Relaxed surfaces of Ga2SiS (I-42d)

Miller indices refer to the conventional cell with roughly a = 5.6 Å, c = 11.4 Å. A slab's termination, or an adsorbate's site, needn't be the most stable one. Unless it was free, the lattice is the bulk crystal's, which may come from another functional.

A (110) slab (12 Ga, 6 S and 6 Si atoms), relaxed in r2SCAN:
24
Lattice="6.8464 0 0 -2.3701 6.4231 0 0 0 23.8106" pbc="T T F"
Si 2.436 3.183 6.538
S 6.771 0.019 7.082
Ga 0.402 2.282 7.435
Ga 2.307 5.368 7.477
Ga 3.271 2.415 8.688
S 5.608 3.243 8.893
Si 3.314 0.061 9.042
Ga -1.285 5.677 9.031
S 2.157 3.291 10.832
Ga -0.096 2.412 10.948
Si 6.769 0.022 10.963
Ga 2.124 5.747 10.98
Ga 3.309 2.536 12.831
Si 5.584 3.234 12.848
Ga -1.281 5.623 12.862
S 3.342 0.08 12.979
Ga -0.1 2.465 14.78
Si 2.128 3.272 14.769
S 6.793 0.031 14.917
Ga 2.086 5.627 15.123
Ga 3.492 2.156 16.333
Ga -0.783 5.493 16.375
S 5.586 3.23 16.729
Si 1.251 6.394 17.273

A (101) slab (24 Ga, 12 S and 12 Si atoms), relaxed in r2SCAN with the first 22 atoms held:
48
Lattice="6.8464 0 0 -2.3701 10.1267 0 0 0 28.8372" pbc="T T F"
S 4.608 4.016 11.315
S 0 9.079 11.315
Ga 1.242 1.029 11.936
Ga 3.48 6.093 11.936
S 5.793 0.465 12.556
S 1.185 5.529 12.556
Ga 4.617 2.499 13.231
Ga 0.009 7.562 13.231
Si 2.37 1.979 13.798
Si 4.608 7.042 13.798
Ga 1.194 3.947 14.419
Ga 3.432 9.01 14.419
Si 5.793 3.492 15.039
Si 1.185 8.555 15.039
Ga 2.427 0.44 15.607
Ga 4.665 5.504 15.607
S 2.37 5.005 16.281
S -2.238 10.068 16.281
Ga 5.85 2.019 16.901
Ga 1.242 7.082 16.901
S 3.555 1.455 17.522
S -1.053 6.518 17.522
Ga 1.195 9.346 7.638
S -1.146 9.531 7.63
S 4.722 4.851 7.848
Ga 1.598 6.945 8.194
Ga 0.192 1.212 8.604
Si 4.685 1.035 8.738
Si -0.45 5.815 8.822
Ga 3.739 3.166 9.281
Ga -1.348 7.995 9.419
Si 1.432 2.605 10.022
Si 3.192 7.456 10.008
Ga 2.306 9.593 10.616
Ga 0.072 4.455 10.686
Ga 2.501 3.475 18.146
Ga 4.556 8.59 18.248
Si 0.252 3.072 18.663
Si 2.309 7.997 18.88
Ga -0.852 5 19.452
Ga 1 10.116 19.519
Si 3.814 4.136 20.012
Ga -0.307 1.445 20.219
Si -1.28 9.593 20.237
Ga 2.572 6.248 20.655
S 4.316 2.009 20.866
S 0.141 6.082 21.237
Ga 4.947 7.446 21.367

A (211) slab (20 Ga, 10 S and 10 Si atoms), relaxed in r2SCAN with the first 14 atoms held:
40
Lattice="6.8464 0 0 0.132 10.3995 0 0 0 25.6743" pbc="T T F"
Ga 4.683 9.718 10.873
Si 5.793 5.214 11.201
Ga 3.546 5.942 11.451
Si 4.608 1.502 11.805
Ga 2.361 2.198 12.134
S 3.555 8.189 12.41
Ga 1.26 8.949 12.764
S 2.37 4.477 13.014
Ga 0.075 5.269 13.29
Si 1.185 0.765 13.619
Ga 5.784 1.493 13.869
Si 0.132 7.453 14.223
Ga 4.731 8.148 14.551
S 5.793 3.74 14.828
Si 6.756 9.618 6.829
S 6.019 7.49 7.541
Ga 4.842 0.523 7.752
S 4.66 2.843 8.108
Ga 3.845 7.517 8.286
Si 3.336 9.694 8.868
Ga 1.038 10.214 8.915
Ga 2.687 3.625 8.973
Si 2.379 5.953 9.306
Ga 6.931 6.695 9.647
S 1.114 2.167 9.865
Ga 5.72 3.004 10.327
S 6.939 8.877 10.666
Ga 3.57 4.529 15.289
S 4.609 0.028 15.385
Ga 2.296 0.761 15.732
Si 3.585 6.774 16.13
Ga 1.332 7.458 16.299
Si 2.274 3.01 16.627
Ga 6.843 3.66 17.222
S 1.466 9.633 17.229
Ga 5.299 7.623 17.6
Ga 6.02 10.173 17.628
S 0.151 6.057 17.889
Ga 3.978 2.563 18.155
Si 6.047 1.949 18.91

A (102) slab (24 Ga, 12 S and 12 Si atoms), relaxed in r2SCAN:
48
Lattice="5.5359 0 0 0 15.773 0 0 0 23.8821" pbc="T T F"
Si 2.906 9.838 6.511
Si 2.973 5.882 6.603
S 2.753 13.872 7.018
S 2.741 1.958 7.072
Ga 1.77 7.894 7.31
Ga 1.667 11.68 7.369
Ga 1.736 4.093 7.528
Ga 1.631 15.766 7.61
Ga 4.098 9.835 8.602
Ga 3.91 5.934 8.853
Si 5.431 11.795 8.905
Ga 4.139 13.782 8.941
S 5.473 7.859 8.963
Si 5.365 0.026 9.087
Ga 4.059 1.999 9.105
S 5.453 3.94 9.051
S 2.689 9.864 10.843
Si 2.699 5.949 10.92
Ga 1.241 11.783 10.886
S 2.666 13.817 10.925
Ga 1.308 0.092 10.987
Si 2.679 2.034 11.038
Ga 1.288 7.866 11.009
Ga 1.339 4.002 11.103
Ga 4.107 9.885 12.779
Si 5.447 11.853 12.844
Ga 4.056 6.021 12.873
Ga 4.076 13.795 12.895
S 5.434 0.071 12.957
Ga 4.009 2.105 12.997
S 5.457 4.023 13.039
Si 5.466 7.938 12.962
S 2.685 9.947 14.831
Ga 1.291 11.888 14.778
Si 2.597 13.862 14.796
Ga 1.371 0.105 14.941
S 2.705 6.028 14.919
Si 2.663 2.093 14.977
Ga 1.142 7.953 15.029
Ga 1.33 4.053 15.28
Ga 4.399 13.895 16.272
Ga 4.504 9.794 16.354
Ga 4.435 2.207 16.513
Ga 4.538 5.994 16.572
S 5.509 11.929 16.81
S 5.521 0.015 16.864
Si 0.205 8.005 17.279
Si 0.138 4.049 17.371
